Relaxed structures from a DFT study of one Pd atom on free-standing monolayer 1T-PtSe2 with one Se vacancy in the upper face

They can include metastable forms and reference structures, such as a clean host or a free molecule. Learned potentials proposed many of the starting structures, and made any amorphous part.

A slab (PdPt16Se31), relaxed in r2SCAN+rVV10:
48
Lattice="14.737 0 0 -7.3685 12.7626 0 0 0 17" pbc="T T F"
Pd -0.003 0.004 6.353
Se -0.002 2.048 7.877
Se -5.598 11.74 7.877
Se 5.593 11.74 7.876
Se 3.711 2.145 7.963
Se 7.366 2.143 7.992
Se 11.022 2.145 7.962
Se -1.855 5.324 7.958
Se 1.851 5.324 7.958
Se 5.537 5.311 7.992
Se 9.196 5.311 7.992
Se -3.688 8.497 7.958
Se -0.002 8.51 7.987
Se 3.683 8.497 7.958
Se 7.366 8.477 7.963
Se -1.834 11.707 7.958
Se 1.83 11.707 7.958
Pt 1.814 1.05 9.215
Pt 12.919 1.05 9.215
Pt -0.002 4.245 9.242
Pt -3.695 10.642 9.242
Pt 3.691 10.642 9.241
Pt 7.366 10.666 9.214
Pt 5.503 1.062 9.305
Pt 9.229 1.062 9.305
Pt 3.669 4.239 9.305
Pt 11.064 4.239 9.305
Pt 7.366 4.255 9.334
Pt -1.843 7.447 9.311
Pt 1.838 7.447 9.311
Pt 5.532 7.465 9.305
Pt 9.201 7.466 9.305
Pt -0.002 10.635 9.311
Se 7.366 0.009 10.621
Se -1.798 3.136 10.582
Se 1.794 3.136 10.582
Se 5.511 3.184 10.647
Se 9.222 3.184 10.647
Se -0.002 6.356 10.617
Se 3.689 6.379 10.621
Se 7.366 6.398 10.647
Se 11.044 6.379 10.621
Se -5.554 9.641 10.582
Se -1.867 9.586 10.617
Se 1.862 9.586 10.617
Se 5.549 9.641 10.581
Se -3.758 12.751 10.582
Se 3.754 12.751 10.582

A slab (PdPt16Se31), relaxed in r2SCAN+rVV10:
48
Lattice="14.737 0 0 -7.3685 12.7626 0 0 0 17" pbc="T T F"
Se -0.003 2.13 7.129
Se -5.527 11.699 7.127
Se 5.522 11.7 7.128
Se 7.367 2.131 7.225
Se 3.737 2.159 7.168
Se 10.995 2.16 7.168
Se -1.852 5.315 7.195
Se 1.847 5.316 7.195
Se 5.526 5.318 7.225
Se 9.206 5.318 7.225
Se 7.367 8.445 7.167
Se -3.693 8.505 7.195
Se -0.003 8.51 7.191
Se 3.688 8.504 7.194
Se -1.844 11.708 7.193
Se 1.84 11.709 7.194
Pt 1.833 1.061 8.415
Pt 12.9 1.061 8.417
Pt 7.366 10.644 8.414
Pt 5.511 1.063 8.538
Pt 9.222 1.063 8.538
Pt -0.002 4.244 8.496
Pt 3.675 4.245 8.538
Pt 11.058 4.245 8.539
Pt 7.366 4.255 8.55
Pt -1.846 7.445 8.518
Pt 1.842 7.445 8.518
Pt 5.53 7.458 8.538
Pt 9.203 7.458 8.538
Pt -3.696 10.642 8.495
Pt -0.002 10.639 8.518
Pt 3.692 10.642 8.495
Se 3.612 0.001 9.816
Se 11.121 0 9.816
Se -1.809 3.131 9.817
Se 1.804 3.13 9.816
Se -0.002 6.372 9.839
Se -5.564 9.635 9.816
Se -1.852 9.578 9.838
Se 1.848 9.579 9.838
Se 5.559 9.635 9.816
Pd 14.736 -0.001 9.856
Se 5.517 3.187 9.872
Se 9.216 3.188 9.873
Se -3.681 6.385 9.859
Se 3.677 6.386 9.857
Se 7.366 6.392 9.873
Se -0.002 12.758 9.859

A slab (PdPt16Se31), relaxed in r2SCAN+rVV10:
48
Lattice="14.737 0 0 -7.3685 12.7626 0 0 0 17" pbc="T T F"
Se -5.123 11.787 6.921
Se 5.118 11.788 6.916
Se -0.001 2.085 6.951
Se 3.803 2.214 7.026
Se 10.928 2.215 7.024
Se 7.365 2.224 7.097
Se -1.851 5.323 7.083
Se 1.846 5.322 7.083
Se -0.002 8.512 7.132
Se -1.797 11.756 7.077
Se 1.791 11.756 7.076
Se 5.557 5.437 7.178
Se 9.175 5.438 7.178
Se -3.652 8.517 7.181
Se 3.648 8.516 7.179
Pd 7.365 11.506 7.559
Se 7.367 8.913 7.716
Pt 1.917 1.076 8.192
Pt 12.815 1.076 8.187
Pt 5.536 1.118 8.417
Pt 9.196 1.118 8.415
Pt -0.002 4.21 8.355
Pt 3.68 4.267 8.425
Pt 11.052 4.267 8.424
Pt -0.002 10.655 8.434
Pt 7.366 4.321 8.486
Pt -1.818 7.424 8.467
Pt 1.814 7.424 8.466
Pt -3.555 10.662 8.461
Pt 3.551 10.662 8.458
Pt 5.446 7.502 8.596
Pt 9.287 7.501 8.597
Se 1.805 3.089 9.645
Se 12.927 3.088 9.643
Se 7.367 0.032 9.75
Se 3.67 0.059 9.707
Se 11.063 0.059 9.704
Se 5.519 3.225 9.777
Se 9.213 3.225 9.776
Se -3.625 6.338 9.807
Se -0.002 6.305 9.758
Se 3.621 6.339 9.806
Se -1.77 9.55 9.819
Se 1.767 9.55 9.818
Pt 7.367 9.984 9.842
Se 7.366 6.428 9.887
Se -5.067 9.523 10.084
Se 5.064 9.525 10.081

A slab (PdPt16Se31), relaxed in r2SCAN+rVV10:
48
Lattice="14.737 0 0 -7.3685 12.7626 0 0 0 17" pbc="T T F"
Pd 7.373 10.22 6.573
Se 7.367 8.05 7.408
Se -0.002 2.191 7.732
Se 5.518 5.29 7.731
Se 9.214 5.289 7.731
Se -3.698 8.559 7.705
Se -0.002 8.555 7.733
Se 3.693 8.559 7.705
Se -5.571 11.773 7.747
Se -1.849 11.752 7.735
Se 1.845 11.752 7.735
Se 5.567 11.772 7.748
Se 3.702 2.193 7.761
Se 7.366 2.162 7.761
Se 11.031 2.193 7.761
Se -1.85 5.357 7.753
Se 1.845 5.357 7.753
Pt 1.823 1.135 9.016
Pt 12.91 1.135 9.016
Pt 5.535 7.478 9.006
Pt 9.197 7.477 9.006
Pt -3.706 10.679 9.038
Pt 3.701 10.68 9.038
Pt 5.502 1.101 9.085
Pt 9.231 1.101 9.085
Pt -0.002 4.309 9.076
Pt 3.664 4.28 9.103
Pt 7.366 4.277 9.087
Pt 11.068 4.28 9.103
Pt -1.852 7.499 9.056
Pt 1.848 7.499 9.056
Pt -0.002 10.682 9.06
Pt 7.366 10.831 9.159
Se 5.574 9.626 10.332
Se 9.159 9.626 10.331
Se 3.611 0.039 10.377
Se 7.366 0.041 10.39
Se 11.122 0.039 10.376
Se -1.802 3.207 10.419
Se 1.797 3.207 10.419
Se 5.518 3.225 10.427
Se 9.214 3.225 10.427
Se -0.002 6.446 10.389
Se 7.366 6.431 10.363
Se -3.706 6.457 10.383
Se 3.702 6.457 10.383
Se -1.865 9.628 10.37
Se 1.861 9.628 10.37

A slab (PdPt16Se31), relaxed in r2SCAN+rVV10:
48
Lattice="14.737 0 0 -7.3685 12.7626 0 0 0 17" pbc="T T F"
Pd 12.504 1.266 6.569
Se 10.635 2.37 7.409
Se 0.018 2.068 7.746
Se 7.317 2.15 7.735
Se -1.828 5.298 7.707
Se 1.861 5.301 7.738
Se 9.164 5.352 7.734
Se 0.017 8.499 7.734
Se 3.709 8.501 7.738
Se -5.495 11.681 7.735
Se 1.868 11.699 7.707
Se 5.588 11.71 7.75
Se 3.727 2.126 7.765
Se 5.532 5.315 7.765
Se -3.677 8.499 7.757
Se 7.392 8.471 7.765
Se -1.83 11.699 7.756
Pt 1.869 1.027 9.019
Pt 9.22 1.072 9.008
Pt 0.003 4.229 9.039
Pt 11.051 4.244 9.008
Pt 3.708 10.645 9.04
Pt 7.416 10.628 9.019
Pt 5.516 1.05 9.107
Pt 3.68 4.23 9.088
Pt 7.364 4.257 9.091
Pt -1.823 7.426 9.058
Pt 1.859 7.436 9.063
Pt 5.545 7.46 9.089
Pt 9.219 7.461 9.107
Pt -3.661 10.623 9.079
Pt 0.027 10.63 9.057
Pt 13.039 0.981 9.156
Se 11.101 0.031 10.332
Se 12.893 3.134 10.332
Se 1.814 3.124 10.379
Se 5.529 3.183 10.431
Se 9.23 3.181 10.365
Se -3.651 6.341 10.387
Se 0.014 6.349 10.372
Se 3.695 6.375 10.394
Se 7.377 6.383 10.431
Se -5.515 9.615 10.422
Se -1.809 9.554 10.391
Se 1.877 9.577 10.372
Se 5.572 9.629 10.38
Se -3.717 12.734 10.422
Se 0.051 12.755 10.386
